Relaxed structures from a DFT study of interstitial H near the interface of Si3N4 on the polar faces of GaN

They can include metastable forms and reference structures, such as a clean host or a free molecule. Learned potentials proposed many of the starting structures, and made any amorphous part.

A periodic cell (Ga75H22N146Si50, net moment 1 μB), relaxed in r2SCAN:
293
Lattice="11.4786 0 0 -0.4415 11.4701 0 -0.2932 -0.2245 23.9293" pbc="T T T"
N 10.149 1.23 0.413
N 0.028 6.616 0.522
N 9.173 4.399 0.673
N 1.669 0.422 0.84
N 6.978 1.961 0.783
N 3.824 2.705 0.832
N 0.75 3.555 0.826
N 6.115 4.971 0.755
N 2.149 8.851 0.823
N 10.514 9.625 0.753
N 4.285 11.084 0.773
N 3.041 5.768 0.858
N 8.268 7.34 0.889
N 5.239 8.07 0.882
N 7.373 10.393 0.971
Ga 8.723 2.495 1.236
Ga 9.187 10.974 1.238
Ga 0.384 1.67 1.347
Ga 10.106 7.809 1.275
Ga 6.507 0.274 1.441
Ga 3.357 0.894 1.446
Ga 5.677 3.165 1.398
Ga 10.939 4.863 1.409
Ga 7.829 5.548 1.446
Ga 4.737 6.252 1.404
Ga 1.77 7.022 1.355
Ga 0.818 10.172 1.366
Ga 2.568 4.077 1.457
Ga 6.977 8.606 1.537
Ga 3.899 9.334 1.485
N 10.075 7.798 3.239
N 9.165 10.954 3.22
N 0.343 1.73 3.332
N 8.782 2.502 3.256
N 10.96 4.821 3.331
N 1.683 7.09 3.347
N 6.506 0.2 3.392
N 3.45 0.94 3.402
N 5.639 3.254 3.359
N 2.556 3.998 3.402
N 7.858 5.536 3.365
N 4.801 6.309 3.375
N 6.987 8.607 3.443
N 3.888 9.361 3.408
N 0.764 10.105 3.363
Ga 10.427 9.611 3.794
Ga 1.66 0.434 3.972
Ga 10.072 1.229 3.965
Ga 7.001 1.996 3.952
Ga 3.888 2.731 4.016
Ga 0.792 3.499 3.995
Ga 9.202 4.261 3.972
Ga 6.089 5.021 4.011
Ga 3.013 5.802 3.978
Ga -0.063 6.593 3.991
Ga 8.329 7.317 3.993
Ga 5.216 8.075 4.04
Ga 2.098 8.861 4.011
Ga 7.424 10.427 3.982
Ga 4.325 11.155 4.05
N 10.277 9.599 5.775
H -0.288 10.043 5.802
N 10.093 1.217 5.94
N 7.008 1.989 5.926
N 9.219 4.275 5.926
N 3.022 5.804 5.947
N -0.054 6.584 5.946
N 8.345 7.333 5.939
N 7.409 10.416 5.94
N 1.705 0.463 5.971
N 3.912 2.763 5.97
N 0.81 3.498 5.955
N 6.118 5.032 5.954
N 5.249 8.075 5.977
N 2.174 8.863 5.977
N 4.333 11.161 6.001
Ga 6.547 0.22 6.6
Ga 3.489 1.015 6.632
Ga 0.371 1.728 6.641
Ga 8.764 2.498 6.58
Ga 5.686 3.253 6.593
Ga 2.574 4.026 6.604
Ga 10.983 4.784 6.586
Ga 7.885 5.547 6.559
Ga 4.787 6.289 6.601
Ga 1.718 7.074 6.606
Ga 10.098 7.833 6.592
Ga 7.016 8.616 6.569
Ga 3.971 9.353 6.617
Ga 9.132 10.949 6.607
Ga 1.238 10.252 6.85
N 8.769 2.497 8.535
N 5.678 3.241 8.545
N 11.002 4.796 8.54
N 7.892 5.569 8.497
N 4.798 6.29 8.548
N 1.731 7.09 8.546
N 10.129 7.915 8.533
N 7.011 8.627 8.514
N 6.555 0.196 8.563
N 3.456 0.973 8.59
N 0.4 1.726 8.613
N 2.585 4.017 8.564
N 3.909 9.356 8.558
N 9.226 10.91 8.557
N 0.873 10.16 8.693
Ga 9.215 4.302 9.128
Ga -0.043 6.603 9.145
Ga 8.349 7.357 9.12
Ga 10.093 1.23 9.205
Ga 7.003 1.982 9.192
Ga 3.914 2.761 9.231
Ga 6.143 5.021 9.161
Ga 3.027 5.794 9.207
Ga 5.256 8.078 9.151
Ga 7.451 10.396 9.192
Ga 4.332 11.144 9.192
Ga 0.839 3.521 9.252
Ga 2.181 8.824 9.291
Ga 10.552 9.682 9.287
Ga 1.728 0.489 9.36
N 8.363 7.379 11.034
N 10.074 1.241 11.142
N 9.21 4.341 11.052
N 6.157 4.989 11.11
N -0.044 6.637 11.063
N 5.261 8.048 11.085
N 4.287 11.095 11.127
N 7.005 1.961 11.16
N 3.913 2.76 11.186
N 0.838 3.529 11.25
N 3.019 5.799 11.151
N 2.173 8.824 11.222
N 7.446 10.393 11.156
N 1.74 0.444 11.328
N 10.573 9.746 11.317
Ga 6.495 0.154 11.718
Ga 8.784 2.566 11.701
Ga 10.969 4.87 11.658
Ga 7.886 5.626 11.716
Ga 4.811 6.251 11.711
Ga 10.107 7.902 11.736
Ga 7.016 8.587 11.709
Ga 5.688 3.225 11.787
Ga 1.689 7.039 11.837
Ga 3.959 9.285 11.784
Ga 3.523 0.975 11.889
Ga 0.35 1.723 11.882
Ga 2.613 4.052 11.933
Ga 9.14 10.998 11.882
Ga 0.944 10.102 12.035
H 0.176 1.539 13.414
N 6.11 -0.034 13.544
H 3.873 1.154 13.482
N 8.949 2.948 13.553
N 10.8 5.196 13.59
N 8.092 5.775 13.633
N 5.02 6.096 13.605
N 10.009 7.818 13.633
N 6.994 8.275 13.597
N 2.958 4.268 13.804
N 1.412 7.115 13.754
N 4.073 8.673 13.762
N 9.028 -0.011 13.943
N 5.59 3.137 13.864
H -0.007 4.531 14.008
N 1.583 9.804 13.972
H 6.56 3.378 14.102
Si 9.155 4.569 14.085
Si 8.412 7.417 14.152
Si 5.508 7.6 14.202
H 4.277 9.607 14.153
Si -0.211 6.83 14.272
Si 4.566 4.641 14.357
Si 5.568 1.306 14.549
H 0.448 2.654 14.453
Si 2.394 8.324 14.494
H 9.327 10.963 14.49
Si 6.961 11.167 14.623
Si 8.827 1.709 14.713
N 0.555 3.391 15.156
N 7.242 1.365 15.268
Si 2.18 3.893 15.27
Si 0.901 10.587 15.259
N 1.522 0.795 15.499
N 10.675 10.63 15.678
N 3.373 2.722 15.846
N 9.206 4.321 15.751
N 4.651 0.432 15.901
N 10.095 1.827 15.909
N 5.702 7.634 15.913
N 8.477 7.853 15.858
N 6.592 10.161 15.929
N -0.382 6.779 16.019
N 4.716 4.819 16.088
Si 10.615 3.449 16.174
N 2.81 8.027 16.18
Si -0.104 0.794 16.276
Si 3.022 1.16 16.278
H 9.05 5.11 16.364
N 1.959 5.242 16.4
Si 7.045 8.577 16.444
Si 9.811 7.575 16.9
Si 4.384 7.913 16.908
N 1.295 10.02 16.901
Si 5.272 10.85 16.918
Si 4.544 3.325 16.977
H 6.419 2.035 17.052
Si 3.455 5.379 17.203
Si 0.506 5.739 17.154
Si -0.359 10.187 17.3
N 4.255 9.562 17.537
N 11.076 4.197 17.614
Si 2.517 9.155 17.606
N 5.699 2.34 17.714
H 6.813 6.033 17.834
N 2.592 1.336 17.924
N 10.31 8.904 17.942
N -0.143 0.306 18
N 9.4 6.423 18.087
N 4.072 6.681 18.104
N 6.858 0.106 18.171
N 3.502 3.985 18.195
N 7.092 8.753 18.155
H 2.046 0.596 18.338
H 8.745 2.127 18.631
N 0.609 6.733 18.588
Si 7.928 5.979 18.792
Si 2.672 2.716 18.93
Si 7.374 10.346 18.88
Si 10.061 3.873 19.05
Si 5.917 1.259 19.148
N 9.639 2.192 19.112
N 8.355 4.413 19.333
N 2.11 8.835 19.337
Si 10.361 0.673 19.411
Si 10.57 6.498 19.371
N 8.981 10.658 19.5
Si 10.113 9.284 19.644
Si 6.504 8.112 19.719
Si 4.28 6.262 19.826
N 4.978 -0.079 19.949
Si 1.609 7.253 19.94
N 1.298 3.013 19.955
N 3.81 2.286 20.117
N 10.929 4.963 20.074
N 5.429 4.887 20.165
N 7.499 6.847 20.246
N 2.569 5.844 20.269
N 9.902 7.757 20.315
N 4.896 7.909 20.274
N 6.639 9.742 20.316
N 6.399 2.46 20.365
Si 7.113 4.025 20.432
N 2.142 0.305 20.502
Si 1.127 4.638 20.605
N -0.028 9.876 20.601
Si 1.718 10.05 20.582
Si 3.775 0.727 20.79
Si 4.894 3.353 20.751
Si 4.781 9.724 20.8
Si 1.128 1.584 21.044
N 10.987 0.927 21.122
H -0.387 10.692 21.113
Si 8.696 7.361 21.465
H 0.168 8.218 21.517
N 0.708 7.354 21.556
N 3.136 9.863 21.675
Si 7.262 10.086 21.913
N 8.358 0.279 22.129
N 7.357 4.292 22.169
N 0.778 4.814 22.313
N 8.209 8.738 22.312
N 4.509 3.625 22.407
N 9.546 6.015 22.354
N 5.527 10.138 22.402
H 7.556 0.82 22.476
N 4.073 0.928 22.468
Si 9.798 1.256 22.479
N 1.668 2.285 22.53
N 10.115 3.03 22.503
H 5.487 6.111 22.556
Si -0.161 6.221 22.635
Si 8.964 4.388 22.827
Si 5.778 4.713 22.934
Si 3.42 2.394 23.039
Si 0.374 3.339 23.032
Si 4.044 10.816 22.953
H 1.916 8.625 23.73
H 10.17 9.389 23.659
H 7.895 7.264 23.808
H 4.978 7.899 23.791
H 6.827 10.065 23.926

A periodic cell (Ga75H22N146Si50, charge +1), relaxed in HSE06:
293
Lattice="11.4786 0 0 -0.4415 11.4701 0 -0.2932 -0.2245 23.9293" pbc="T T T"
N 10.151 1.247 0.411
N 0.032 6.606 0.512
N 9.176 4.404 0.678
N 1.679 0.445 0.831
N 6.981 1.961 0.819
N 3.829 2.709 0.832
N 0.755 3.555 0.823
N 6.113 4.971 0.757
N 2.166 8.839 0.798
N 10.508 9.624 0.791
N 4.287 11.083 0.773
N 3.042 5.767 0.884
N 8.25 7.335 0.879
N 5.242 8.069 0.894
N 7.355 10.39 0.96
Ga 8.722 2.509 1.242
Ga 10.09 7.753 1.209
Ga 9.143 11.011 1.174
Ga 0.388 1.679 1.346
Ga 0.874 10.186 1.283
Ga 3.37 0.904 1.446
Ga 5.675 3.17 1.403
Ga 10.945 4.852 1.407
Ga 7.82 5.541 1.449
Ga 4.739 6.25 1.412
Ga 1.769 7.019 1.357
Ga 6.499 0.275 1.456
Ga 2.572 4.073 1.461
Ga 6.974 8.606 1.546
Ga 3.906 9.334 1.49
N 10.068 7.785 3.216
N 9.158 10.96 3.204
N 0.341 1.73 3.328
N 8.787 2.5 3.264
N 10.958 4.824 3.33
N 1.675 7.091 3.345
Ga 10.46 9.616 3.34
N 0.788 10.113 3.321
N 6.513 0.192 3.405
N 3.45 0.936 3.401
N 5.638 3.254 3.367
N 2.556 3.994 3.405
N 7.86 5.54 3.371
N 4.803 6.312 3.383
N 3.882 9.36 3.411
N 6.989 8.609 3.45
Ga 1.661 0.447 3.988
Ga 10.079 1.237 3.978
Ga 6.999 1.995 3.957
Ga 3.887 2.728 4.028
Ga 0.793 3.501 3.998
Ga 9.2 4.262 3.979
Ga 6.086 5.022 4.02
Ga 3.012 5.799 3.977
Ga -0.06 6.589 4.001
Ga 8.321 7.32 4.007
Ga 2.1 8.852 4.028
Ga 7.425 10.42 4.003
Ga 5.21 8.077 4.055
Ga 4.324 11.153 4.061
H 10.815 9.814 5.225
N 10.09 1.216 5.943
N 7.005 1.985 5.927
N 9.213 4.275 5.928
N 3.015 5.806 5.943
N -0.07 6.584 5.947
N 8.351 7.348 5.945
N 1.686 0.445 5.965
N 3.899 2.743 5.976
N 0.804 3.502 5.951
N 6.112 5.033 5.959
N 5.23 8.094 5.987
N 2.125 8.881 5.977
N 7.462 10.413 5.952
N 4.339 11.156 6.001
N 10.565 9.668 6.191
Ga 6.554 0.209 6.603
Ga 3.451 0.972 6.63
Ga 0.378 1.727 6.633
Ga 8.758 2.496 6.585
Ga 5.672 3.243 6.595
Ga 2.574 4.023 6.603
Ga 10.978 4.782 6.592
Ga 7.88 5.55 6.566
Ga 4.78 6.297 6.603
Ga 1.711 7.084 6.602
Ga 10.098 7.829 6.64
Ga 7.005 8.623 6.583
Ga 3.905 9.365 6.62
Ga 9.177 10.954 6.669
Ga 0.904 10.176 6.751
N 8.763 2.496 8.535
N 5.67 3.236 8.541
N 10.994 4.792 8.54
N 7.882 5.567 8.498
N 4.789 6.287 8.546
N 1.718 7.089 8.54
N 7.002 8.627 8.522
N 6.55 0.191 8.56
N 3.447 0.966 8.582
N 0.391 1.723 8.602
N 2.578 4.017 8.557
N 10.111 7.9 8.571
N 3.896 9.353 8.556
N 9.209 10.914 8.605
N 0.843 10.152 8.671
Ga 9.207 4.301 9.133
Ga 8.332 7.351 9.139
Ga 10.088 1.236 9.219
Ga 6.995 1.978 9.192
Ga 3.902 2.752 9.223
Ga 0.835 3.515 9.247
Ga 6.13 5.016 9.162
Ga 3.016 5.797 9.206
Ga -0.048 6.596 9.158
Ga 5.239 8.078 9.15
Ga 7.437 10.395 9.213
Ga 4.321 11.139 9.188
Ga 1.718 0.459 9.326
Ga 2.154 8.845 9.263
Ga 10.548 9.68 9.316
N 8.347 7.374 11.046
N 10.067 1.244 11.15
N 9.202 4.338 11.054
N 6.146 4.981 11.109
N 3.01 5.799 11.148
N -0.054 6.631 11.071
N 5.251 8.043 11.083
N 4.282 11.088 11.121
N 6.996 1.96 11.155
N 3.901 2.754 11.174
N 0.832 3.528 11.239
N 2.156 8.824 11.205
N 7.43 10.391 11.172
N 1.722 0.432 11.292
N 10.556 9.741 11.334
Ga 6.479 0.157 11.726
Ga 8.774 2.565 11.707
Ga 10.963 4.863 11.664
Ga 7.875 5.618 11.725
Ga 4.803 6.246 11.713
Ga 10.094 7.892 11.746
Ga 7.001 8.582 11.719
Ga 5.671 3.215 11.781
Ga 1.681 7.043 11.835
Ga 3.942 9.277 11.77
Ga 3.499 0.963 11.879
Ga 0.354 1.717 11.867
Ga 2.61 4.05 11.929
Ga 9.128 11.002 11.885
Ga 0.936 10.1 12.026
H 0.203 1.526 13.407
H 3.76 1.117 13.459
N 6.114 0.007 13.557
N 8.946 2.947 13.555
N 10.8 5.19 13.594
N 8.089 5.766 13.637
N 5.022 6.086 13.606
N 9.998 7.806 13.638
N 6.986 8.267 13.603
N 2.955 4.27 13.803
N 1.402 7.121 13.751
N 4.064 8.668 13.752
N 9.032 -0.007 13.943
N 5.584 3.123 13.873
H -0.013 4.527 14.017
N 1.573 9.806 13.964
H 6.553 3.377 14.094
Si 9.158 4.566 14.087
H 4.271 9.598 14.144
Si 8.403 7.405 14.158
Si 5.499 7.593 14.202
Si -0.217 6.826 14.272
Si 4.559 4.635 14.364
H 0.461 2.652 14.47
Si 2.386 8.328 14.49
H 9.329 10.971 14.495
Si 5.614 1.332 14.59
Si 6.966 11.176 14.628
Si 8.845 1.713 14.719
N 0.563 3.395 15.164
N 7.267 1.369 15.293
Si 2.185 3.905 15.276
Si 0.906 10.592 15.257
N 1.533 0.799 15.507
N 10.683 10.643 15.675
N 3.377 2.736 15.849
N 9.212 4.317 15.752
N 4.667 0.46 15.906
N 10.112 1.832 15.909
N 5.698 7.638 15.911
N 8.471 7.848 15.862
N 6.594 10.167 15.93
N -0.388 6.776 16.018
N 4.71 4.825 16.093
Si 10.623 3.455 16.177
N 2.81 8.035 16.177
Si -0.087 0.801 16.278
Si 3.033 1.173 16.278
H 9.05 5.103 16.365
N 1.956 5.248 16.407
Si 7.041 8.58 16.44
Si 9.809 7.575 16.899
Si 4.383 7.923 16.905
N 1.294 10.023 16.895
Si 5.278 10.86 16.919
Si 4.542 3.334 16.985
H 6.42 2.042 17.068
Si 3.452 5.387 17.206
Si 0.499 5.743 17.154
Si -0.358 10.192 17.294
N 4.251 9.572 17.526
N 11.074 4.209 17.617
Si 2.518 9.161 17.597
N 5.694 2.346 17.722
N 2.599 1.347 17.923
H 6.811 6.049 17.853
N 10.309 8.908 17.935
N -0.136 0.309 17.999
N 9.404 6.426 18.093
N 4.07 6.692 18.104
N 6.85 0.113 18.176
N 3.509 3.997 18.206
N 7.088 8.762 18.154
H 2.046 0.609 18.33
N 0.61 6.742 18.585
H 8.748 2.142 18.657
Si 7.935 5.99 18.803
Si 2.684 2.72 18.933
Si 7.373 10.355 18.876
N 9.652 2.205 19.116
Si 10.067 3.887 19.051
Si 5.909 1.27 19.152
N 8.362 4.426 19.347
N 2.117 8.841 19.332
Si 10.368 0.681 19.405
Si 10.575 6.508 19.372
N 8.984 10.668 19.495
Si 10.116 9.294 19.633
Si 6.506 8.12 19.714
Si 4.282 6.271 19.821
Si 1.612 7.26 19.927
N 4.987 -0.077 19.958
N 1.312 3.024 19.959
N 3.823 2.282 20.117
N 10.939 4.975 20.078
N 5.433 4.899 20.183
N 2.571 5.854 20.266
N 7.504 6.86 20.254
N 9.907 7.771 20.315
N 4.901 7.92 20.27
N 6.648 9.746 20.318
N 6.403 2.474 20.367
Si 7.112 4.041 20.435
N 2.146 0.311 20.501
Si 1.14 4.651 20.598
N -0.02 9.885 20.589
Si 1.724 10.056 20.57
Si 3.779 0.724 20.795
Si 4.9 3.356 20.753
Si 4.789 9.731 20.797
Si 1.139 1.596 21.039
N 10.995 0.937 21.124
H -0.376 10.7 21.099
N 0.705 7.356 21.543
Si 8.701 7.376 21.46
H 0.157 8.215 21.491
N 3.146 9.877 21.669
Si 7.274 10.09 21.909
N 8.373 0.28 22.14
N 7.36 4.299 22.176
N 0.788 4.819 22.31
N 8.225 8.749 22.327
H 7.563 0.829 22.444
N 4.513 3.625 22.41
N 9.547 6.026 22.358
N 5.538 10.141 22.402
N 4.074 0.93 22.473
Si 9.807 1.271 22.465
N 1.674 2.292 22.531
N 10.12 3.039 22.51
H 5.483 6.116 22.566
Si -0.16 6.217 22.609
Si 8.966 4.396 22.827
Si 5.778 4.715 22.93
Si 4.052 10.821 22.946
Si 3.423 2.398 23.035
Si 0.381 3.346 23.025
H 1.96 8.589 23.709
H 10.127 9.377 23.697
H 7.86 7.258 23.802
H 4.983 7.896 23.805
H 6.768 10.065 23.925

A periodic cell (Ga75H22N146Si50, charge +1), relaxed in HSE06:
293
Lattice="11.4786 0 0 -0.4415 11.4701 0 -0.2932 -0.2245 23.9293" pbc="T T T"
H 7.18 10.298 0.014
N 10.155 1.229 0.436
N 0.028 6.616 0.529
N 9.18 4.399 0.681
N 6.987 1.961 0.821
N 3.834 2.707 0.833
N 0.757 3.556 0.829
N 6.124 4.974 0.757
N 2.161 8.848 0.825
N 10.526 9.626 0.778
N 4.297 11.082 0.774
N 1.679 0.428 0.868
N 3.049 5.767 0.887
N 8.285 7.346 0.91
N 5.254 8.072 0.894
N 7.396 10.396 0.995
Ga 8.733 2.496 1.239
Ga 10.119 7.811 1.291
Ga 9.206 10.973 1.271
Ga 6.516 0.268 1.445
Ga 3.374 0.897 1.443
Ga 0.393 1.676 1.352
Ga 5.682 3.17 1.4
Ga 10.948 4.863 1.404
Ga 7.836 5.55 1.445
Ga 4.748 6.253 1.407
Ga 1.775 7.021 1.353
Ga 0.838 10.173 1.362
Ga 2.575 4.072 1.458
Ga 6.988 8.609 1.548
Ga 3.91 9.333 1.486
N 0.345 1.729 3.341
N 8.79 2.499 3.268
N 10.964 4.82 3.331
N 1.687 7.084 3.348
N 10.089 7.803 3.273
N 9.199 10.93 3.271
N 6.521 0.191 3.402
N 3.466 0.939 3.403
N 5.644 3.256 3.366
N 2.561 3.991 3.405
N 7.868 5.54 3.372
N 4.811 6.311 3.382
N 3.899 9.358 3.411
N 0.797 10.105 3.357
N 6.996 8.607 3.456
Ga 10.489 9.594 3.804
Ga 7.003 1.994 3.948
Ga 1.678 0.441 3.963
Ga 10.077 1.232 3.978
Ga 3.895 2.728 4.021
Ga 0.798 3.498 3.993
Ga 9.207 4.262 3.971
Ga 6.095 5.022 4.013
Ga 3.021 5.796 3.968
Ga -0.05 6.583 3.993
Ga 8.333 7.321 3.995
Ga 5.221 8.075 4.048
Ga 2.116 8.851 4.013
Ga 7.437 10.422 3.995
Ga 4.335 11.151 4.052
H 10.92 10.657 5.56
N 7.004 1.988 5.926
N 9.217 4.283 5.926
N 3.024 5.795 5.94
N -0.059 6.599 5.947
N 8.365 7.371 5.944
N 10.527 9.764 5.888
N 1.67 0.429 5.965
N 10.083 1.213 5.956
N 3.899 2.74 5.974
N 0.805 3.504 5.953
N 6.122 5.037 5.956
N 5.235 8.085 5.985
N 2.153 8.855 5.971
N 7.421 10.414 5.953
N 4.328 11.155 5.998
Ga 6.534 0.22 6.601
Ga 3.446 0.972 6.622
Ga 0.372 1.732 6.636
Ga 8.755 2.505 6.582
Ga 5.673 3.247 6.59
Ga 2.576 4.018 6.599
Ga 10.98 4.785 6.589
Ga 7.887 5.557 6.56
Ga 4.784 6.292 6.599
Ga 1.729 7.068 6.599
Ga 10.109 7.83 6.609
Ga 6.997 8.624 6.581
Ga 3.924 9.361 6.617
Ga 0.967 10.135 6.731
Ga 9.104 10.96 6.671
N 8.759 2.502 8.533
N 5.668 3.24 8.538
N 10.993 4.799 8.536
N 7.886 5.575 8.493
N 4.79 6.288 8.543
N 1.722 7.088 8.536
N 10.119 7.928 8.527
N 6.998 8.631 8.52
N 6.544 0.197 8.56
N 3.443 0.965 8.575
N 0.387 1.727 8.601
N 2.577 4.017 8.555
N 3.896 9.355 8.553
N 0.831 10.143 8.636
N 9.203 10.913 8.593
Ga 9.206 4.306 9.129
Ga -0.046 6.604 9.144
Ga 8.334 7.361 9.123
Ga 10.083 1.241 9.212
Ga 6.991 1.983 9.192
Ga 3.901 2.752 9.22
Ga 0.835 3.52 9.246
Ga 6.131 5.019 9.159
Ga 3.019 5.794 9.206
Ga 5.237 8.077 9.15
Ga 7.426 10.398 9.214
Ga 4.317 11.141 9.187
Ga 1.712 0.459 9.31
Ga 2.155 8.841 9.258
Ga 10.544 9.691 9.309
N 9.202 4.341 11.048
N 8.351 7.38 11.031
N 10.062 1.244 11.142
N 6.146 4.983 11.106
N 3.008 5.801 11.146
N -0.059 6.639 11.056
N 5.249 8.044 11.081
N 4.28 11.09 11.118
N 6.994 1.963 11.154
N 3.899 2.755 11.17
N 0.83 3.53 11.235
N 2.153 8.828 11.196
N 7.427 10.394 11.17
N 1.717 0.428 11.272
N 10.553 9.745 11.321
Ga 6.474 0.162 11.727
Ga 8.772 2.568 11.703
Ga 10.962 4.869 11.658
Ga 7.876 5.623 11.718
Ga 4.801 6.246 11.713
Ga 10.093 7.897 11.744
Ga 7.001 8.582 11.714
Ga 5.668 3.217 11.781
Ga 1.678 7.045 11.829
Ga 3.94 9.279 11.769
Ga 3.492 0.963 11.873
Ga 0.352 1.716 11.857
Ga 2.608 4.05 11.929
Ga 9.124 11.005 11.885
Ga 0.935 10.103 12.025
H 0.21 1.517 13.396
H 3.728 1.108 13.451
N 6.111 0.013 13.557
N 8.948 2.948 13.55
N 10.801 5.194 13.586
N 8.09 5.769 13.629
N 5.02 6.087 13.604
N 9.997 7.81 13.633
N 6.984 8.266 13.596
N 1.399 7.125 13.743
N 4.061 8.67 13.747
N 2.953 4.272 13.801
N 9.032 -0.007 13.938
N 5.581 3.123 13.873
H -0.012 4.53 14.011
N 1.567 9.808 13.96
H 6.55 3.378 14.092
Si 9.159 4.568 14.081
H 4.268 9.599 14.142
Si 8.402 7.408 14.156
Si 5.498 7.595 14.2
Si -0.219 6.829 14.27
Si 4.555 4.636 14.365
H 0.46 2.651 14.468
Si 2.384 8.33 14.487
H 9.328 10.972 14.493
Si 5.618 1.335 14.597
Si 6.965 11.177 14.627
Si 8.847 1.716 14.717
N 0.56 3.397 15.156
N 7.271 1.371 15.292
Si 2.182 3.906 15.275
Si 0.901 10.592 15.257
N 1.529 0.799 15.508
N 9.212 4.319 15.745
N 10.678 10.643 15.676
N 3.374 2.736 15.846
N 4.666 0.463 15.905
N 10.112 1.833 15.906
N 5.695 7.64 15.907
N 8.469 7.848 15.859
N 6.592 10.167 15.927
N -0.39 6.777 16.015
N 4.705 4.825 16.093
Si 10.622 3.456 16.173
N 2.807 8.035 16.172
Si -0.091 0.799 16.283
Si 3.028 1.174 16.279
H 9.047 5.102 16.362
N 1.952 5.249 16.404
Si 7.039 8.581 16.44
Si 9.806 7.574 16.9
Si 4.379 7.922 16.903
N 1.29 10.019 16.893
Si 5.276 10.86 16.92
Si 4.536 3.334 16.987
H 6.419 2.047 17.073
Si 3.446 5.387 17.207
Si 0.495 5.743 17.156
Si -0.362 10.19 17.296
N 4.247 9.572 17.522
N 11.072 4.207 17.615
Si 2.514 9.158 17.598
N 5.689 2.346 17.722
H 6.811 6.043 17.845
N 2.594 1.349 17.924
N 10.305 8.906 17.935
N -0.14 0.307 18.001
N 9.402 6.423 18.091
N 4.065 6.692 18.102
N 6.846 0.112 18.175
N 3.501 3.996 18.205
N 7.085 8.761 18.152
H 2.047 0.608 18.333
N 0.605 6.741 18.586
H 8.742 2.138 18.677
Si 7.932 5.984 18.799
Si 2.679 2.72 18.938
Si 7.37 10.354 18.877
N 9.654 2.202 19.118
Si 10.066 3.884 19.051
Si 5.903 1.268 19.153
N 8.36 4.42 19.342
N 2.113 8.839 19.331
Si 10.367 0.677 19.413
Si 10.57 6.506 19.374
N 8.98 10.665 19.495
Si 10.111 9.29 19.635
Si 6.504 8.117 19.715
Si 4.279 6.27 19.822
Si 1.607 7.258 19.932
N 4.983 -0.079 19.956
N 1.308 3.022 19.966
N 3.823 2.28 20.117
N 10.936 4.971 20.077
N 5.429 4.895 20.181
N 7.5 6.853 20.249
N 2.567 5.853 20.268
N 9.899 7.767 20.316
N 4.898 7.917 20.269
N 6.644 9.744 20.316
N 6.401 2.471 20.366
Si 7.111 4.038 20.435
N 2.143 0.31 20.501
Si 1.133 4.65 20.606
N -0.023 9.881 20.586
Si 1.721 10.055 20.571
Si 3.776 0.72 20.797
Si 4.899 3.354 20.754
Si 4.786 9.729 20.798
Si 1.135 1.592 21.046
N 10.993 0.929 21.133
H -0.38 10.694 21.1
N 0.698 7.354 21.546
Si 8.693 7.366 21.464
H 0.152 8.213 21.495
N 3.143 9.877 21.667
Si 7.267 10.082 21.911
N 8.373 0.27 22.146
N 7.362 4.295 22.174
N 0.779 4.818 22.318
N 8.205 8.733 22.326
N 4.515 3.623 22.412
N 9.544 6.018 22.359
N 5.535 10.137 22.402
H 7.565 0.82 22.454
N 4.073 0.928 22.474
Si 9.807 1.253 22.486
N 1.674 2.289 22.537
N 10.12 3.026 22.521
H 5.485 6.113 22.564
Si -0.167 6.221 22.625
Si 8.968 4.389 22.83
Si 5.782 4.713 22.93
Si 4.053 10.818 22.948
Si 3.425 2.396 23.038
Si 0.378 3.342 23.033
H 1.931 8.621 23.734
H 10.164 9.388 23.687
H 7.926 7.279 23.83
H 4.999 7.902 23.806
